Relaxed structures: P63/mmc Co(0001) on P63mc GaN(0001)A

7 cells of Co(0001) on 4 of GaN(0001)A, with [1-540] along [11-20]; the film is strained by −2.5% and −2.5% in the plane and +2.7% along its normal. The learned potential PET-MAD placed the film on the substrate, for up to three pairs of terminations. DFT then relaxed up to 6 Å on each side of the interface, with the rest of the substrate held and the rest of the film rigid, and the same atoms of each slab alone.

The strained slab of P63/mmc Co(0001) alone (Co42), relaxed in r2SCAN+rVV10:
42
Lattice="6.3647 0 0 -3.1824 5.512 0 0 0 24" pbc="T T F"
Co 0.462 0.54 6.979
Co 2.735 1.328 6.979
Co 5.008 2.115 6.979
Co 0.917 2.903 6.979
Co 3.19 3.69 6.979
Co -0.902 4.478 6.979
Co 1.371 5.265 6.979
Co 3.192 0.018 8.938
Co 5.465 0.806 8.938
Co 1.373 1.593 8.938
Co 3.647 2.381 8.938
Co -0.445 3.168 8.938
Co 1.828 3.955 8.938
Co -2.264 4.743 8.938
Co 0.457 0.536 11.027
Co 2.73 1.324 11.027
Co 5.003 2.111 11.027
Co 0.911 2.898 11.027
Co 3.184 3.686 11.027
Co -0.907 4.473 11.027
Co 1.366 5.261 11.027
Co 3.185 0.012 13.028
Co 5.458 0.799 13.028
Co 1.366 1.587 13.028
Co 3.639 2.374 13.028
Co -0.452 3.162 13.028
Co 1.821 3.949 13.028
Co -2.271 4.737 13.028
Co 0.457 0.537 15.083
Co 2.73 1.325 15.083
Co 5.003 2.112 15.083
Co 0.912 2.899 15.083
Co 3.185 3.687 15.083
Co -0.907 4.474 15.083
Co 1.366 5.262 15.083
Co 3.185 0.012 17.139
Co 5.458 0.799 17.139
Co 1.366 1.587 17.139
Co 3.639 2.374 17.139
Co -0.452 3.162 17.139
Co 1.821 3.949 17.139
Co -2.271 4.737 17.139
